Relaxed surfaces of Ca4CoO6 (R-3c)

Miller indices refer to the conventional cell with roughly a = 9.2 Å, c = 11.2 Å. A slab's termination, or an adsorbate's site, needn't be the most stable one. Unless it was free, the lattice is the bulk crystal's, which may come from another functional.

A (11-20) slab with H added as an adsorbate (16 Ca, 4 Co, 1 H and 24 O atoms, net moment 3 μB), relaxed in r2SCAN+U with the first 15 atoms held:
45
Lattice="6.4272 0 0 0.0692 9.0553 0 0 0 22.955" pbc="T T F"
Ca 5.52 0.624 6.535
Ca 4.171 3.896 6.535
O 6.026 5.528 6.469
O 3.734 8.049 6.469
Ca 1.666 6.788 6.92
O 3.625 1.663 7.036
O 6.067 2.857 7.036
O 2.045 4.535 7.346
O 1.288 9.042 7.346
Ca 1.632 2.26 7.749
Co 0.116 4.527 7.915
Ca 4.88 6.788 7.946
Co 3.217 9.049 7.916
O 4.712 4.587 8.591
O 5.048 8.989 8.592
O 0.452 6.119 8.919
O 2.878 7.453 8.903
Ca 4.837 2.256 9.259
O 2.649 1.025 9.435
O 0.607 3.491 9.442
Ca 0.815 8.491 9.647
Ca 2.534 5.089 9.672
Ca 5.763 5.092 10.813
Ca 4.016 8.487 10.801
O 5.888 1.034 11.009
O 3.794 3.415 10.984
Ca 1.605 2.266 11.158
O 3.67 6.207 11.578
O 6.144 7.461 11.559
O 1.41 4.598 11.927
O 1.842 9.008 11.881
Co 6.38 0.017 12.526
Co 3.361 4.484 12.566
Ca 1.696 6.788 12.566
Ca 4.8 2.248 12.706
O 4.43 0.01 13.101
O 5.246 4.577 13.246
O 0.396 1.685 13.393
Ca 4.951 6.875 13.511
O 2.869 2.878 13.652
Ca 0.859 3.837 13.938
Ca 2.293 0.648 13.958
O 0.533 8.091 13.999
O 2.754 5.705 14.317
H 3.209 5.126 14.936

A (11-20) slab with H added as an adsorbate (16 Ca, 4 Co, 1 H and 24 O atoms, net moment 1 μB), relaxed in r2SCAN+U with the first 15 atoms held:
45
Lattice="6.4272 0 0 0.0692 9.0553 0 0 0 22.955" pbc="T T F"
Ca 5.52 0.624 6.535
Ca 4.171 3.896 6.535
O 6.026 5.528 6.469
O 3.734 8.049 6.469
Ca 1.666 6.788 6.92
O 3.625 1.663 7.036
O 6.067 2.857 7.036
O 2.045 4.535 7.346
O 1.288 9.042 7.346
Ca 1.632 2.26 7.749
Co 0.116 4.527 7.915
Ca 4.88 6.788 7.946
Co 3.217 9.049 7.916
O 4.712 4.587 8.591
O 5.048 8.989 8.592
O 0.452 6.118 8.922
O 2.879 7.46 8.907
Ca 4.832 2.265 9.276
O 2.655 1.033 9.43
O 0.603 3.488 9.439
Ca 0.816 8.487 9.639
Ca 2.546 5.07 9.678
Ca 5.745 5.076 10.821
Ca 4.029 8.502 10.806
O 5.911 1.051 11.002
Ca 1.612 2.267 11.117
O 3.817 3.409 11.063
O 3.685 6.153 11.519
O 6.114 7.491 11.563
O 1.539 4.571 11.899
O 1.869 8.999 11.867
Co 6.411 0.026 12.516
Ca 1.693 6.784 12.526
Co 3.38 4.599 12.558
Ca 4.906 2.289 12.706
O 4.459 0.055 13.111
O 5.291 4.582 13.162
O 0.551 1.774 13.337
Ca 4.868 6.831 13.546
O 3.059 2.97 13.941
Ca 0.947 3.999 13.928
Ca 2.314 0.577 13.965
O 0.555 8.127 13.991
O 2.837 5.644 14.067
H 3.455 3.613 14.556

A (11-20) slab with H added as an adsorbate (16 Ca, 4 Co, 1 H and 24 O atoms, net moment 1 μB), relaxed in r2SCAN+U with the first 15 atoms held:
45
Lattice="6.4272 0 0 0.0692 9.0553 0 0 0 22.955" pbc="T T F"
Ca 5.52 0.624 6.535
Ca 4.171 3.896 6.535
O 6.026 5.528 6.469
O 3.734 8.049 6.469
Ca 1.666 6.788 6.92
O 3.625 1.663 7.036
O 6.067 2.857 7.036
O 2.045 4.535 7.346
O 1.288 9.042 7.346
Ca 1.632 2.26 7.749
Co 0.116 4.527 7.915
Ca 4.88 6.788 7.946
Co 3.217 9.049 7.916
O 4.712 4.587 8.591
O 5.048 8.989 8.592
O 0.453 6.123 8.911
O 2.883 7.448 8.918
Ca 4.842 2.252 9.285
O 2.66 1.039 9.444
O 0.611 3.49 9.423
Ca 2.512 5.077 9.65
Ca 0.813 8.503 9.664
Ca 5.732 5.109 10.734
Ca 4.008 8.504 10.822
O 5.894 1.045 11.032
O 3.851 3.485 11.059
Ca 1.605 2.272 11.237
O 3.672 6.088 11.603
O 6.078 7.447 11.552
O 1.174 4.541 11.946
O 1.847 8.941 11.867
Co 3.246 4.482 12.542
Ca 1.639 6.716 12.545
Co 6.454 9.036 12.549
Ca 4.918 2.279 12.76
O 4.47 0.011 13.128
O 0.463 1.622 13.434
O 2.914 2.786 13.473
Ca 4.891 6.841 13.554
Ca 2.347 0.578 13.921
O 5.38 4.501 13.921
O 0.523 8.03 13.992
Ca 1.111 3.856 14.113
O 2.817 5.494 14.064
H 4.562 4.49 14.445

A (11-20) slab with H added as an adsorbate (16 Ca, 4 Co, 1 H and 24 O atoms, net moment 1 μB), relaxed in r2SCAN+U with the first 15 atoms held:
45
Lattice="6.4272 0 0 0.0692 9.0553 0 0 0 22.955" pbc="T T F"
Ca 5.52 0.624 6.535
Ca 4.171 3.896 6.535
O 6.026 5.528 6.469
O 3.734 8.049 6.469
Ca 1.666 6.788 6.92
O 3.625 1.663 7.036
O 6.067 2.857 7.036
O 2.045 4.535 7.346
O 1.288 9.042 7.346
Ca 1.632 2.26 7.749
Co 0.116 4.527 7.915
Ca 4.88 6.788 7.946
Co 3.217 9.049 7.916
O 4.712 4.587 8.591
O 5.048 8.989 8.592
O 0.445 6.117 8.921
O 2.878 7.451 8.904
Ca 4.838 2.257 9.275
O 2.656 1.027 9.441
O 0.603 3.491 9.445
Ca 2.531 5.073 9.677
Ca 0.812 8.492 9.659
Ca 5.723 5.098 10.753
Ca 4.005 8.476 10.799
O 5.893 1.018 11.008
O 3.837 3.471 11.011
Ca 1.636 2.256 11.208
O 3.663 6.13 11.575
O 6.097 7.431 11.565
O 1.425 4.565 11.927
O 1.833 8.971 11.878
Co 3.253 4.505 12.54
Co 6.44 9.046 12.538
Ca 1.675 6.763 12.573
Ca 4.839 2.232 12.681
O 4.424 0.005 13.094
O 0.411 1.671 13.411
O 2.889 2.804 13.494
O 5.195 4.492 13.506
Ca 4.84 6.883 13.521
Ca 2.299 0.625 13.935
O 0.494 8.064 14
Ca 1.097 3.868 14.061
O 2.802 5.529 14.098
H 4.538 4.52 14.235

A (11-20) slab with H added as an adsorbate (16 Ca, 4 Co, 1 H and 24 O atoms, net moment 3 μB), relaxed in r2SCAN+U with the first 15 atoms held:
45
Lattice="6.4272 0 0 0.0692 9.0553 0 0 0 22.955" pbc="T T F"
Ca 5.52 0.624 6.535
Ca 4.171 3.896 6.535
O 6.026 5.528 6.469
O 3.734 8.049 6.469
Ca 1.666 6.788 6.92
O 3.625 1.663 7.036
O 6.067 2.857 7.036
O 2.045 4.535 7.346
O 1.288 9.042 7.346
Ca 1.632 2.26 7.749
Co 0.116 4.527 7.915
Ca 4.88 6.788 7.946
Co 3.217 9.049 7.916
O 4.712 4.587 8.591
O 5.048 8.989 8.592
O 0.452 6.122 8.92
O 2.88 7.452 8.913
Ca 4.843 2.256 9.253
O 2.648 1.025 9.433
O 0.607 3.488 9.433
Ca 0.807 8.502 9.645
Ca 2.526 5.081 9.661
Ca 5.765 5.082 10.821
Ca 4.015 8.498 10.813
O 5.888 1.045 11.019
O 3.822 3.412 10.961
Ca 1.609 2.281 11.161
O 3.651 6.177 11.621
O 6.097 7.487 11.56
O 1.405 4.604 11.893
O 1.839 9.012 11.876
Co 6.374 0.024 12.537
Co 3.374 4.466 12.525
Ca 1.651 6.796 12.504
Ca 4.846 2.267 12.713
O 4.44 0.036 13.115
O 5.281 4.591 13.219
O 0.429 1.701 13.395
O 2.884 2.946 13.584
Ca 4.897 6.857 13.573
Ca 2.309 0.658 13.935
Ca 0.887 3.907 13.951
O 0.528 8.084 14.008
O 2.63 5.954 14.445
H 2.131 6.536 15.03

A (11-20) slab with H added as an adsorbate (16 Ca, 4 Co, 1 H and 24 O atoms, net moment 3 μB), relaxed in r2SCAN+U with the first 15 atoms held:
45
Lattice="6.4272 0 0 0.0692 9.0553 0 0 0 22.955" pbc="T T F"
Ca 5.52 0.624 6.535
Ca 4.171 3.896 6.535
O 6.026 5.528 6.469
O 3.734 8.049 6.469
Ca 1.666 6.788 6.92
O 3.625 1.663 7.036
O 6.067 2.857 7.036
O 2.045 4.535 7.346
O 1.288 9.042 7.346
Ca 1.632 2.26 7.749
Co 0.116 4.527 7.915
Ca 4.88 6.788 7.946
Co 3.217 9.049 7.916
O 4.712 4.587 8.591
O 5.048 8.989 8.592
O 0.461 6.106 8.894
O 2.882 7.45 8.921
Ca 4.844 2.256 9.267
O 2.663 1.05 9.423
O 0.613 3.497 9.455
Ca 2.524 5.076 9.642
Ca 0.802 8.484 9.671
Ca 5.742 5.102 10.786
Ca 4.017 8.525 10.805
O 5.849 1.066 11.008
O 3.77 3.464 11.057
Ca 1.595 2.245 11.173
O 6.106 7.309 11.49
O 3.648 6.087 11.582
O 1.931 9.018 11.824
O 1.523 4.61 11.946
Ca 1.682 6.859 12.51
Co 6.361 0.018 12.586
Co 3.336 4.524 12.552
Ca 4.822 2.221 12.736
O 5.18 4.544 13.148
O 4.393 9.042 13.201
O 0.439 1.843 13.488
Ca 4.959 6.885 13.492
O 2.917 3.015 13.589
Ca 0.854 3.907 13.942
Ca 2.275 0.656 13.951
O 0.559 8.027 14.051
O 2.856 5.619 14.161
H 3.272 4.981 14.755

A (11-20) slab with H added as an adsorbate (16 Ca, 4 Co, 1 H and 24 O atoms, net moment 3 μB), relaxed in r2SCAN+U with the first 15 atoms held:
45
Lattice="6.4272 0 0 0.0692 9.0553 0 0 0 22.955" pbc="T T F"
Ca 5.52 0.624 6.535
Ca 4.171 3.896 6.535
O 6.026 5.528 6.469
O 3.734 8.049 6.469
Ca 1.666 6.788 6.92
O 3.625 1.663 7.036
O 6.067 2.857 7.036
O 2.045 4.535 7.346
O 1.288 9.042 7.346
Ca 1.632 2.26 7.749
Co 0.116 4.527 7.915
Ca 4.88 6.788 7.946
Co 3.217 9.049 7.916
O 4.712 4.587 8.591
O 5.048 8.989 8.592
O 0.468 6.107 8.893
O 2.883 7.453 8.92
Ca 4.847 2.259 9.273
O 2.666 1.058 9.416
O 0.612 3.499 9.445
Ca 2.528 5.072 9.635
Ca 0.81 8.483 9.666
Ca 5.799 5.125 10.809
Ca 4.036 8.554 10.816
O 5.867 1.086 11.005
Ca 1.571 2.237 11.143
O 3.781 3.417 11.161
O 3.679 6.094 11.513
O 6.105 7.347 11.485
O 1.958 9.011 11.816
O 1.572 4.604 11.903
Co 3.4 4.631 12.529
Ca 1.69 6.854 12.491
Co 6.392 0.009 12.567
Ca 4.928 2.249 12.778
O 5.279 4.6 13.135
O 4.359 0.026 13.207
O 0.6 1.929 13.4
Ca 4.929 6.877 13.549
Ca 0.954 4.027 13.946
Ca 2.294 0.6 13.979
O 3.1 3.015 13.995
O 2.892 5.618 13.991
O 0.582 8.073 14.052
H 3.567 3.612 14.596

A (11-20) slab with H added as an adsorbate (16 Ca, 4 Co, 1 H and 24 O atoms, net moment 1 μB), relaxed in r2SCAN+U with the first 15 atoms held:
45
Lattice="6.4272 0 0 0.0692 9.0553 0 0 0 22.955" pbc="T T F"
Ca 5.52 0.624 6.535
Ca 4.171 3.896 6.535
O 6.026 5.528 6.469
O 3.734 8.049 6.469
Ca 1.666 6.788 6.92
O 3.625 1.663 7.036
O 6.067 2.857 7.036
O 2.045 4.535 7.346
O 1.288 9.042 7.346
Ca 1.632 2.26 7.749
Co 0.116 4.527 7.915
Ca 4.88 6.788 7.946
Co 3.217 9.049 7.916
O 4.712 4.587 8.591
O 5.048 8.989 8.592
O 0.45 6.117 8.915
O 2.878 7.458 8.907
Ca 4.835 2.263 9.268
O 2.658 1.032 9.438
O 0.601 3.482 9.443
Ca 0.811 8.496 9.643
Ca 2.53 5.085 9.676
Ca 5.729 5.066 10.81
Ca 4.02 8.482 10.793
O 5.879 1.026 11.014
O 3.789 3.465 11.009
Ca 1.636 2.271 11.167
O 6.141 7.451 11.544
O 3.67 6.163 11.567
O 1.474 4.603 11.901
O 1.841 9.002 11.871
Co 6.375 0.002 12.53
Co 3.327 4.505 12.536
Ca 1.701 6.79 12.526
Ca 4.795 2.251 12.693
O 4.502 9.037 13.099
O 5.216 4.52 13.175
O 0.38 1.658 13.41
O 2.853 2.861 13.539
Ca 4.952 6.827 13.465
Ca 2.305 0.65 13.93
Ca 0.867 3.82 13.88
O 0.544 8.048 13.987
O 2.821 5.553 14.171
H 3.284 4.965 14.778

A (11-20) slab (16 Ca, 4 Co and 24 O atoms), relaxed in r2SCAN+U with the first 15 atoms held:
44
Lattice="6.4272 0 0 0.0692 9.0553 0 0 0 22.955" pbc="T T F"
Ca 5.52 0.624 6.535
Ca 4.171 3.896 6.535
O 6.026 5.528 6.469
O 3.734 8.049 6.469
Ca 1.666 6.788 6.92
O 3.625 1.663 7.036
O 6.067 2.857 7.036
O 2.045 4.535 7.346
O 1.288 9.042 7.346
Ca 1.632 2.26 7.749
Co 0.116 4.527 7.915
Ca 4.88 6.788 7.946
Co 3.217 9.049 7.916
O 4.712 4.587 8.591
O 5.048 8.989 8.592
O 0.453 6.118 8.911
O 2.879 7.458 8.911
Ca 4.846 2.26 9.268
O 2.66 1.037 9.439
O 0.603 3.483 9.439
Ca 2.527 5.076 9.65
Ca 0.806 8.501 9.651
Ca 5.741 5.076 10.805
Ca 4.02 8.5 10.807
O 5.874 1.037 11.017
O 3.816 3.484 11.019
Ca 1.632 2.26 11.189
O 3.666 6.118 11.545
O 6.093 7.458 11.544
O 1.497 4.586 11.865
O 1.834 8.989 11.864
Co 3.329 4.526 12.541
Ca 1.667 6.787 12.51
Co 6.431 9.049 12.54
Ca 4.846 2.26 12.709
O 5.258 4.535 13.111
O 4.502 9.041 13.111
O 0.412 1.663 13.419
O 2.853 2.858 13.421
Ca 4.88 6.788 13.537
Ca 2.307 0.623 13.921
Ca 0.959 3.898 13.923
O 2.813 5.528 13.988
O 0.522 8.048 13.988
